Relaxed crystal structures

Al2Ge (I4/mmm), relaxed in r2SCAN:
{"group": "I4/mmm", "cell": {"a": 3.476, "c": 8.343}, "sites": [["Al", "4e", 0, 0, 0.3352], ["Ge", "2a", 0, 0, 0]]}

Al2Ge (Immm), relaxed in r2SCAN:
{"group": "Immm", "cell": {"a": 2.929, "b": 3.981, "c": 8.58}, "sites": [["Ge", "2a", 0, 0, 0], ["Al", "4i", 0, 0, 0.3317]]}

Al2Ge (P4/nmm), relaxed in r2SCAN:
{"group": "P4/nmm", "origin": 2, "cell": {"a": 3.905, "c": 6.783}, "sites": [["Al", "2a", 0.75, 0.25, 0], ["Al", "2c", 0.25, 0.25, 0.6921], ["Ge", "2c", 0.25, 0.25, 0.3068]]}

Al2Ge (Pmma), relaxed in r2SCAN:
{"group": "Pmma", "cell": {"a": 3.963, "b": 4.012, "c": 21.029}, "sites": [["Ge", "2e", 0.25, 0, 0.0343], ["Ge", "2f", 0.25, 0.5, 0.1025], ["Ge", "2f", 0.75, 0.5, 0.1775], ["Al", "2e", 0.75, 0, 0.2582], ["Al", "2f", 0.25, 0.5, 0.2669], ["Al", "2e", 0.25, 0, 0.3559], ["Al", "2f", 0.75, 0.5, 0.3594], ["Al", "2e", 0.75, 0, 0.4526], ["Al", "2f", 0.25, 0.5, 0.4523]]}

Al2Ge (Cmcm), relaxed in r2SCAN:
{"group": "Cmcm", "cell": {"a": 4.029, "b": 43.767, "c": 3.974}, "sites": [["Ge", "4c", 0, 0.0163, 0.25], ["Ge", "4c", 0, 0.5489, 0.25], ["Ge", "4c", 0, 0.4182, 0.25], ["Al", "4c", 0, 0.8846, 0.25], ["Al", "4c", 0, 0.1588, 0.25], ["Al", "4c", 0, 0.3412, 0.25], ["Al", "4c", 0, 0.7948, 0.25], ["Al", "4c", 0, 0.7035, 0.25], ["Al", "4c", 0, 0.2503, 0.25]]}

Al2Ge (Imma), relaxed in r2SCAN:
{"group": "Imma", "cell": {"a": 3.925, "b": 4.044, "c": 42.107}, "sites": [["Al", "4e", 0, 0.25, 0.0234], ["Al", "4e", 0, 0.25, 0.1164], ["Al", "4e", 0, 0.25, 0.4298], ["Al", "4e", 0, 0.25, 0.5242], ["Al", "4e", 0, 0.25, 0.6218], ["Al", "4e", 0, 0.25, 0.9275], ["Ge", "4e", 0, 0.25, 0.199], ["Ge", "4e", 0, 0.25, 0.3386], ["Ge", "4e", 0, 0.25, 0.7673]]}

Al2Ge (P21/m), relaxed in r2SCAN:
{"group": "P2_1/m", "cell": {"a": 5.744, "b": 3.918, "c": 15.357, "beta": 93.95}, "sites": [["Ge", "2e", 0.8746, 0.25, -0.0068], ["Ge", "2e", 0.6536, 0.25, 0.1259], ["Ge", "2e", 0.3796, 0.75, 0.1433], ["Al", "2e", 0.8542, 0.25, 0.276], ["Al", "2e", 0.334, 0.25, 0.2675], ["Al", "2e", 0.1059, 0.75, 0.3631], ["Al", "2e", 0.6011, 0.75, 0.3621], ["Al", "2e", 0.8676, 0.25, 0.456], ["Al", "2e", 0.3691, 0.25, 0.456]]}

Al2Ge (Pmma), relaxed in r2SCAN:
{"group": "Pmma", "cell": {"a": 3.99, "b": 4.014, "c": 89.139}, "sites": [["Ge", "2e", 0.25, 0, 0.008], ["Ge", "2f", 0.25, 0.5, 0.0239], ["Ge", "2f", 0.75, 0.5, 0.0399], ["Ge", "2e", 0.75, 0, 0.0558], ["Ge", "2e", 0.25, 0, 0.0718], ["Ge", "2f", 0.25, 0.5, 0.0877], ["Ge", "2f", 0.75, 0.5, 0.1037], ["Ge", "2e", 0.75, 0, 0.1196], ["Ge", "2e", 0.25, 0, 0.1356], ["Ge", "2f", 0.25, 0.5, 0.1515], ["Ge", "2f", 0.75, 0.5, 0.1675], ["Ge", "2e", 0.75, 0, 0.1836], ["Ge", "2e", 0.25, 0, 0.2012], ["Al", "2f", 0.25, 0.5, 0.2201], ["Al", "2e", 0.75, 0, 0.2223], ["Al", "2f", 0.75, 0.5, 0.2432], ["Al", "2e", 0.25, 0, 0.2441], ["Al", "2f", 0.25, 0.5, 0.2659], ["Al", "2e", 0.75, 0, 0.266], ["Al", "2f", 0.75, 0.5, 0.2881], ["Al", "2e", 0.25, 0, 0.2883], ["Al", "2f", 0.25, 0.5, 0.3105], ["Al", "2e", 0.75, 0, 0.3105], ["Al", "2f", 0.75, 0.5, 0.3328], ["Al", "2e", 0.25, 0, 0.3328], ["Al", "2f", 0.25, 0.5, 0.3551], ["Al", "2e", 0.75, 0, 0.3551], ["Al", "2f", 0.75, 0.5, 0.3774], ["Al", "2e", 0.25, 0, 0.3774], ["Al", "2f", 0.25, 0.5, 0.3997], ["Al", "2e", 0.75, 0, 0.3997], ["Al", "2f", 0.75, 0.5, 0.422], ["Al", "2e", 0.25, 0, 0.422], ["Al", "2f", 0.25, 0.5, 0.4443], ["Al", "2e", 0.75, 0, 0.4443], ["Al", "2f", 0.75, 0.5, 0.4666], ["Al", "2e", 0.25, 0, 0.4666], ["Al", "2f", 0.25, 0.5, 0.4889], ["Al", "2e", 0.75, 0, 0.4889]]}

Al2Ge (P-4m2), relaxed in r2SCAN:
{"group": "P-4m2", "cell": {"a": 4.144, "c": 11.794}, "sites": [["Ge", "1a", 0, 0, 0], ["Al", "2g", 0, 0.5, 0.117], ["Ge", "2f", 0.5, 0.5, 0.2355], ["Al", "2g", 0, 0.5, 0.6501], ["Al", "1c", 0.5, 0.5, 0.5], ["Al", "1d", 0, 0, 0.5]]}

Al2Ge (Pmma), relaxed in r2SCAN:
{"group": "Pmma", "cell": {"a": 4.001, "b": 3.944, "c": 21.962}, "sites": [["Ge", "2e", 0.25, 0, 0.0324], ["Ge", "2f", 0.25, 0.5, 0.0994], ["Ge", "2f", 0.75, 0.5, 0.1633], ["Al", "2f", 0.75, 0.5, 0.2747], ["Al", "2e", 0.25, 0, 0.271], ["Al", "2e", 0.75, 0, 0.3622], ["Al", "2f", 0.25, 0.5, 0.3625], ["Al", "2e", 0.25, 0, 0.4545], ["Al", "2f", 0.75, 0.5, 0.4537]]}

Al2Ge (Cmcm), relaxed in r2SCAN:
{"group": "Cmcm", "cell": {"a": 4.023, "b": 84.116, "c": 3.998}, "sites": [["Al", "4c", 0, 0.0927, 0.25], ["Al", "4c", 0, 0.1319, 0.25], ["Al", "4c", 0, 0.1791, 0.25], ["Al", "4c", 0, 0.2264, 0.25], ["Al", "4c", 0, 0.2736, 0.25], ["Al", "4c", 0, 0.3208, 0.25], ["Al", "4c", 0, 0.3685, 0.25], ["Al", "4c", 0, 0.6547, 0.25], ["Al", "4c", 0, 0.7027, 0.25], ["Al", "4c", 0, 0.7499, 0.25], ["Al", "4c", 0, 0.7971, 0.25], ["Al", "4c", 0, 0.8438, 0.25], ["Ge", "4c", 0, 0.0254, 0.25], ["Ge", "4c", 0, 0.4407, 0.25], ["Ge", "4c", 0, 0.5085, 0.25], ["Ge", "4c", 0, 0.5761, 0.25], ["Ge", "4c", 0, 0.8884, 0.25], ["Ge", "4c", 0, 0.9577, 0.25]]}

Al2Ge (Cmcm), no spin, relaxed in r2SCAN:
{"group": "Cmcm", "cell": {"a": 4.001, "b": 179.408, "c": 4.018}, "sites": [["Ge", "4c", 0, 0.0039, 0.25], ["Ge", "4c", 0, 0.5119, 0.25], ["Ge", "4c", 0, 0.4802, 0.25], ["Ge", "4c", 0, 0.9723, 0.25], ["Ge", "4c", 0, 0.0356, 0.25], ["Ge", "4c", 0, 0.5436, 0.25], ["Ge", "4c", 0, 0.4485, 0.25], ["Ge", "4c", 0, 0.9406, 0.25], ["Ge", "4c", 0, 0.0673, 0.25], ["Ge", "4c", 0, 0.5752, 0.25], ["Ge", "4c", 0, 0.4168, 0.25], ["Ge", "4c", 0, 0.9089, 0.25], ["Ge", "4c", 0, 0.6078, 0.25], ["Al", "4c", 0, 0.0989, 0.25], ["Al", "4c", 0, 0.1173, 0.25], ["Al", "4c", 0, 0.3829, 0.25], ["Al", "4c", 0, 0.872, 0.25], ["Al", "4c", 0, 0.6287, 0.25], ["Al", "4c", 0, 0.1394, 0.25], ["Al", "4c", 0, 0.3606, 0.25], ["Al", "4c", 0, 0.8496, 0.25], ["Al", "4c", 0, 0.6505, 0.25], ["Al", "4c", 0, 0.1615, 0.25], ["Al", "4c", 0, 0.3385, 0.25], ["Al", "4c", 0, 0.8274, 0.25], ["Al", "4c", 0, 0.6726, 0.25], ["Al", "4c", 0, 0.1836, 0.25], ["Al", "4c", 0, 0.3164, 0.25], ["Al", "4c", 0, 0.8053, 0.25], ["Al", "4c", 0, 0.6947, 0.25], ["Al", "4c", 0, 0.2058, 0.25], ["Al", "4c", 0, 0.2942, 0.25], ["Al", "4c", 0, 0.7832, 0.25], ["Al", "4c", 0, 0.7168, 0.25], ["Al", "4c", 0, 0.2279, 0.25], ["Al", "4c", 0, 0.2721, 0.25], ["Al", "4c", 0, 0.7611, 0.25], ["Al", "4c", 0, 0.7389, 0.25], ["Al", "4c", 0, 0.25, 0.25]]}
